Relaxed structures from a DFT study of Mn on C's site in SiC (P63mc); 4H polytype, quasi-cubic (k) C site, Mn relaxed off the site, like an interstitial beside a vacancy

They can include metastable forms, forms that only their symmetry keeps from distorting, and reference structures, such as a clean host or a free molecule. Many lattices were held, and may come from another functional.

A supercell with the defect (35 C, 1 Mn and 36 Si atoms, charge +2, net moment 3 μB), relaxed in r2SCAN:
72
Lattice="9.228 0 0 4.614 7.9917 0 0 0 10.0714" pbc="T T T"
Si 4.615 2.663 0
Mn 8.054 0.676 1.404
C 3.047 0.018 1.871
C 6.129 0.002 1.886
C 1.576 2.69 1.888
C 4.614 2.664 1.887
C 7.678 2.682 1.888
C 3.071 5.282 1.889
C 6.121 5.342 1.869
C 9.224 5.33 1.883
Si 3.084 1.788 2.532
Si 4.607 4.426 2.532
Si 10.761 4.442 2.532
Si 7.686 4.468 2.529
Si 6.161 7.098 2.515
Si 9.202 7.092 2.528
Si 6.1 1.806 2.578
Si 9.322 1.95 2.659
Si 12.201 6.934 2.66
C 3.076 1.783 4.415
C 6.153 1.775 4.438
C 4.608 4.436 4.416
C 7.682 4.448 4.407
C 10.761 4.443 4.417
C 6.125 7.119 4.385
C 9.217 7.107 4.407
C 9.241 1.806 4.481
C 12.284 7.077 4.482
Si 3.072 0.01 5.023
Si 9.218 0.006 5.041
Si 6.141 5.327 5.024
Si 9.223 5.33 5.039
Si 1.561 2.684 5.073
Si 4.609 2.666 5.053
Si 7.681 2.682 5.06
Si 3.07 5.297 5.073
Si 10.745 7.99 5.061
C 1.552 2.673 6.938
C 4.615 2.663 6.931
C 7.693 2.665 6.938
C 3.075 5.311 6.938
C 6.161 5.325 6.902
C 9.23 5.326 6.919
C 4.623 7.987 6.922
C 7.696 7.984 6.901
C 10.766 7.988 6.939
Si 1.564 0.894 7.512
Si 4.611 0.889 7.543
Si 7.695 0.885 7.528
Si 6.15 3.553 7.543
Si 9.238 3.556 7.548
Si 4.621 6.19 7.512
Si 7.694 6.213 7.539
Si 10.767 6.204 7.548
Si 3.085 3.547 7.574
C 1.591 0.899 9.4
C 4.61 0.892 9.439
C 7.687 0.89 9.438
C 6.146 3.552 9.439
C 9.243 3.556 9.443
C 4.631 6.165 9.4
C 7.696 6.212 9.438
C 10.77 6.2 9.443
C 3.081 3.549 9.463
Si 4.724 7.928 9.845
Si 7.695 2.727 10.018
Si 10.713 7.956 10.017
Si 1.544 2.663 10.068
Si 3.079 5.324 10.068
Si 6.164 5.319 10.05
Si 9.229 5.327 10.065
Si 7.703 7.985 10.051

A supercell with the defect (127 C, 1 Mn and 128 Si atoms, charge +2, net moment 3 μB), relaxed in r2SCAN:
256
Lattice="12.304 0 0 6.152 10.6556 0 0 0 20.1428" pbc="T T T"
Mn 11.142 0.672 1.411
C 3.041 0.024 1.867
C 6.142 0.003 1.885
C 9.21 0.002 1.887
C 1.584 2.708 1.887
C 4.621 2.666 1.884
C 7.681 2.67 1.886
C 10.76 2.678 1.888
C 3.08 5.325 1.884
C 6.155 5.321 1.885
C 9.222 5.335 1.886
C 12.303 5.332 1.887
C 4.599 7.928 1.888
C 7.656 8.01 1.87
C 10.752 7.998 1.882
C 13.837 7.988 1.888
Si 3.094 1.798 2.53
Si 6.145 1.779 2.527
Si 4.617 4.439 2.525
Si 7.687 4.447 2.526
Si 10.765 4.47 2.532
Si 13.856 4.475 2.531
Si 6.146 7.079 2.531
Si 9.22 7.116 2.522
Si 12.292 7.111 2.524
Si 15.358 7.074 2.532
Si 7.702 9.762 2.52
Si 10.751 9.766 2.524
Si 13.815 9.751 2.535
Si 9.173 1.811 2.577
Si 12.408 1.957 2.659
Si 16.81 9.585 2.661
C 3.075 1.788 4.417
C 6.151 1.78 4.415
C 9.227 1.779 4.437
C 4.612 4.443 4.415
C 7.688 4.442 4.415
C 10.76 4.451 4.415
C 13.841 4.45 4.42
C 6.143 7.102 4.418
C 9.215 7.116 4.408
C 12.295 7.112 4.413
C 15.372 7.103 4.421
C 7.66 9.787 4.391
C 10.75 9.776 4.409
C 13.831 9.771 4.417
C 12.316 1.81 4.483
C 16.896 9.742 4.484
Si 3.068 0.016 5.04
Si 6.139 0.006 5.046
Si 4.616 2.671 5.049
Si 6.148 5.324 5.049
Si 9.217 5.338 5.046
Si 12.3 5.338 5.049
Si 7.674 7.991 5.04
Si 10.755 7.998 5.043
Si 9.202 0.001 5.073
Si 12.289 0.009 5.061
Si 1.561 2.69 5.086
Si 7.678 2.672 5.059
Si 10.754 2.688 5.073
Si 3.076 5.328 5.054
Si 4.604 7.959 5.087
Si 13.832 7.991 5.05
C 3.064 0.003 6.919
C 6.144 0.002 6.925
C 9.218 0.003 6.941
C 12.296 0.004 6.932
C 1.542 2.673 6.949
C 4.611 2.667 6.929
C 7.685 2.667 6.933
C 10.759 2.671 6.94
C 6.148 5.328 6.929
C 9.223 5.333 6.925
C 12.299 5.332 6.928
C 15.378 5.329 6.933
C 4.608 7.983 6.95
C 7.682 8 6.919
C 10.759 7.996 6.923
C 13.836 7.993 6.928
Si 1.533 0.891 7.568
Si 4.607 0.89 7.56
Si 7.678 0.891 7.569
Si 10.757 0.892 7.57
Si 3.079 3.556 7.575
Si 6.147 3.553 7.567
Si 9.219 3.559 7.569
Si 12.3 3.559 7.571
Si 4.61 6.209 7.575
Si 7.684 6.219 7.56
Si 10.76 6.219 7.561
Si 13.838 6.217 7.565
Si 6.146 8.88 7.568
Si 9.222 8.882 7.558
Si 12.297 8.881 7.561
Si 15.371 8.877 7.571
C 4.608 0.887 9.448
C 7.686 6.217 9.448
C 10.762 6.215 9.448
C 9.223 8.879 9.446
C 12.3 8.879 9.448
C 1.533 0.887 9.452
C 7.684 0.888 9.454
C 10.761 0.888 9.454
C 3.075 3.552 9.458
C 6.149 3.551 9.453
C 9.223 3.553 9.454
C 12.3 3.552 9.455
C 4.611 6.212 9.458
C 13.839 6.215 9.452
C 6.148 8.879 9.452
C 15.375 8.878 9.455
Si 3.074 -0.001 10.073
Si 6.148 -0.001 10.074
Si 9.224 0 10.077
Si 12.301 0 10.076
Si 4.613 2.663 10.077
Si 7.687 2.664 10.078
Si 10.763 2.665 10.077
Si 13.84 2.664 10.077
Si 6.151 5.327 10.077
Si 9.225 5.329 10.074
Si 12.301 5.329 10.076
Si 15.378 5.327 10.08
Si 7.688 7.992 10.073
Si 10.763 7.992 10.071
Si 13.838 7.991 10.076
Si 16.915 7.99 10.077
C 0.001 -0.001 11.96
C 6.153 -0.001 11.959
C 9.229 0 11.961
C 1.539 2.663 11.96
C 4.616 2.663 11.96
C 7.691 2.663 11.962
C 10.766 2.663 11.961
C 3.077 5.327 11.962
C 6.154 5.326 11.961
C 9.229 5.327 11.959
C 12.304 5.328 11.96
C 4.615 7.991 11.96
C 7.692 7.99 11.957
C 10.767 7.991 11.956
C 13.842 7.991 11.96
C 9.23 10.654 11.957
Si 3.079 1.776 12.584
Si 6.154 1.775 12.588
Si 9.23 1.776 12.588
Si 12.306 1.776 12.585
Si 4.617 4.439 12.588
Si 7.693 4.44 12.588
Si 10.768 4.44 12.586
Si 13.844 4.441 12.586
Si 6.155 7.102 12.584
Si 9.232 7.103 12.583
Si 12.306 7.104 12.586
Si 15.381 7.103 12.586
Si 7.694 9.767 12.582
Si 10.77 9.766 12.583
Si 13.844 9.767 12.586
Si 16.92 9.767 12.585
C 3.083 1.776 14.478
C 6.158 1.775 14.482
C 9.234 1.776 14.484
C 12.311 1.776 14.48
C 4.62 4.44 14.482
C 7.696 4.44 14.482
C 10.773 4.439 14.483
C 13.848 4.442 14.479
C 6.159 7.102 14.478
C 9.238 7.101 14.476
C 12.31 7.104 14.48
C 15.384 7.103 14.479
C 7.699 9.765 14.476
C 10.776 9.765 14.476
C 13.849 9.767 14.483
C 16.924 9.766 14.48
Si 1.546 2.667 15.088
Si 4.62 2.663 15.098
Si 7.694 2.664 15.097
Si 10.772 2.663 15.094
Si 3.081 5.327 15.098
Si 6.157 5.326 15.098
Si 9.234 5.327 15.096
Si 12.31 5.328 15.097
Si 4.617 7.986 15.088
Si 7.701 7.986 15.086
Si 10.773 7.99 15.096
Si 13.846 7.989 15.097
Si 6.161 10.652 15.083
Si 9.24 10.652 15.085
Si 12.31 10.654 15.096
Si 15.386 10.654 15.094
C 1.547 2.669 16.979
C 4.62 2.662 16.991
C 7.695 2.662 16.991
C 10.774 2.661 16.996
C 3.081 5.326 16.991
C 6.158 5.325 16.991
C 9.236 5.325 16.989
C 12.31 5.327 16.99
C 4.615 7.982 16.98
C 7.706 7.981 16.975
C 10.774 7.988 16.989
C 13.847 7.988 16.99
C 6.167 10.648 16.985
C 9.246 10.648 16.974
C 12.312 10.652 16.989
C 15.388 10.651 16.997
Si 1.57 0.894 17.567
Si 4.625 0.886 17.61
Si 7.69 0.888 17.607
Si 10.776 0.882 17.584
Si 6.155 3.55 17.616
Si 3.085 3.551 17.614
Si 9.228 3.552 17.607
Si 12.316 3.555 17.604
Si 4.618 6.208 17.614
Si 7.697 6.207 17.611
Si 10.772 6.213 17.615
Si 13.847 6.212 17.616
Si 6.163 8.849 17.568
Si 9.237 8.874 17.605
Si 12.309 8.876 17.615
Si 15.384 8.867 17.605
C 1.591 0.9 19.464
C 4.623 0.887 19.511
C 7.679 0.891 19.51
C 10.76 0.891 19.508
C 3.079 3.549 19.515
C 6.154 3.549 19.516
C 9.218 3.558 19.511
C 12.317 3.558 19.509
C 4.616 6.211 19.515
C 7.694 6.206 19.513
C 10.768 6.213 19.516
C 13.846 6.212 19.516
C 6.166 8.825 19.465
C 9.231 8.876 19.508
C 12.306 8.876 19.516
C 15.38 8.861 19.51
Si 6.261 10.592 19.907
Si 1.547 2.669 20.132
Si 4.618 2.663 20.136
Si 7.686 2.666 20.138
Si 10.769 2.731 20.089
Si 3.079 5.325 20.136
Si 6.154 5.323 20.137
Si 9.229 5.336 20.138
Si 12.31 5.338 20.138
Si 4.614 7.98 20.133
Si 7.704 7.973 20.119
Si 10.769 7.99 20.133
Si 13.836 7.98 20.138
Si 12.298 10.65 20.136
Si 15.324 10.619 20.088
Si 9.251 10.652 20.115

A supercell with the defect (35 C, 1 Mn and 36 Si atoms, charge +2, net moment 3 μB), relaxed in HSE06 with r2SCAN's correction to the forces for the k-mesh:
72
Lattice="9.2062 0 0 4.6031 7.9728 0 0 0 10.0483" pbc="T T T"
Si 4.601 2.655 0
Mn 8.045 0.668 1.402
C 3.035 0.019 1.865
C 6.119 -0.001 1.884
C 1.571 2.685 1.882
C 4.603 2.656 1.882
C 7.662 2.676 1.885
C 3.063 5.269 1.883
C 6.103 5.332 1.864
C 9.2 5.319 1.878
Si 3.079 1.787 2.525
Si 4.597 4.417 2.525
Si 10.736 4.435 2.524
Si 7.667 4.462 2.521
Si 6.136 7.09 2.502
Si 9.18 7.079 2.521
Si 6.089 1.804 2.572
Si 9.304 1.957 2.66
Si 12.169 6.914 2.662
C 3.074 1.786 4.404
C 6.144 1.778 4.429
C 4.602 4.432 4.404
C 7.668 4.445 4.395
C 10.739 4.44 4.404
C 6.113 7.11 4.371
C 9.2 7.097 4.395
C 9.223 1.809 4.475
C 12.259 7.068 4.477
Si 3.064 0.013 5.008
Si 9.197 0.011 5.031
Si 4.6 2.664 5.041
Si 7.663 2.682 5.05
Si 6.128 5.32 5.009
Si 9.202 5.323 5.026
Si 6.117 0.003 5.051
Si 1.56 2.683 5.061
Si 3.064 5.288 5.062
C 1.549 2.669 6.922
C 4.604 2.658 6.915
C 7.675 2.66 6.924
C 3.067 5.298 6.922
C 6.147 5.313 6.884
C 9.208 5.315 6.902
C 4.612 7.968 6.908
C 7.679 7.966 6.883
C 10.741 7.97 6.925
Si 1.56 0.891 7.492
Si 4.597 0.885 7.526
Si 7.674 0.882 7.512
Si 6.133 3.543 7.526
Si 9.213 3.547 7.531
Si 4.608 6.172 7.493
Si 7.673 6.197 7.521
Si 10.739 6.188 7.531
Si 3.076 3.537 7.558
C 1.585 0.894 9.374
C 4.593 0.886 9.417
C 7.668 0.88 9.418
C 3.068 3.536 9.442
C 6.125 3.539 9.417
C 9.215 3.543 9.421
C 4.613 6.142 9.375
C 7.67 6.193 9.415
C 10.738 6.181 9.421
Si 4.716 7.906 9.807
Si 1.537 2.656 10.043
Si 7.673 2.718 9.995
Si 3.068 5.31 10.044
Si 6.146 5.304 10.026
Si 9.204 5.313 10.041
Si 10.686 7.936 9.994
Si 7.682 7.965 10.027

A supercell with the defect (35 C, 1 Mn and 36 Si atoms, charge +2, net moment 3 μB), relaxed in PBEsol with r2SCAN's correction to the forces for the k-mesh:
72
Lattice="9.2371 0 0 4.6185 7.9995 0 0 0 10.0796" pbc="T T T"
Mn 7.974 0.728 1.375
C 3.054 0.016 1.873
C 6.132 0 1.886
C 1.575 2.688 1.889
C 4.616 2.668 1.885
C 7.684 2.685 1.887
C 3.077 5.292 1.89
C 6.131 5.344 1.871
C 9.236 5.333 1.883
Si 3.089 1.791 2.533
Si 4.614 4.434 2.533
Si 10.776 4.448 2.535
Si 7.702 4.471 2.532
Si 6.185 7.097 2.523
Si 9.219 7.097 2.532
Si 6.101 1.813 2.585
Si 9.329 1.921 2.644
Si 12.237 6.965 2.645
C 3.087 1.791 4.418
C 6.165 1.784 4.444
C 4.621 4.447 4.418
C 7.698 4.458 4.411
C 10.779 4.453 4.42
C 6.14 7.131 4.389
C 9.235 7.12 4.411
C 9.258 1.809 4.478
C 12.309 7.093 4.478
Si 3.079 0.014 5.028
Si 9.231 0.01 5.047
Si 6.151 5.335 5.029
Si 9.238 5.339 5.043
Si 6.145 0.001 5.062
Si 1.565 2.688 5.073
Si 4.616 2.674 5.058
Si 7.695 2.687 5.061
Si 3.078 5.309 5.073
C 1.554 2.674 6.944
C 4.62 2.666 6.937
C 7.703 2.667 6.944
C 3.081 5.318 6.943
C 6.168 5.332 6.909
C 9.24 5.332 6.924
C 4.63 7.994 6.928
C 7.704 7.992 6.908
C 10.779 7.995 6.945
Si 1.56 0.89 7.524
Si 4.614 0.888 7.547
Si 7.705 0.882 7.536
Si 6.154 3.555 7.547
Si 4.625 6.199 7.524
Si 7.7 6.217 7.546
Si 3.085 3.549 7.58
Si 9.246 3.557 7.552
Si 10.777 6.208 7.552
C 1.58 0.892 9.415
C 4.603 0.891 9.444
C 7.685 0.888 9.444
C 6.141 3.554 9.444
C 9.247 3.556 9.448
C 4.627 6.173 9.415
C 7.697 6.213 9.446
C 10.774 6.199 9.448
C 3.075 3.549 9.47
Si 4.715 7.941 9.896
Si 7.697 2.736 10.018
Si 10.713 7.959 10.019
Si 1.54 2.662 10.078
Si 4.613 2.666 10.077
Si 3.08 5.329 10.078
Si 6.166 5.325 10.058
Si 9.235 5.33 10.072
Si 7.705 7.99 10.06
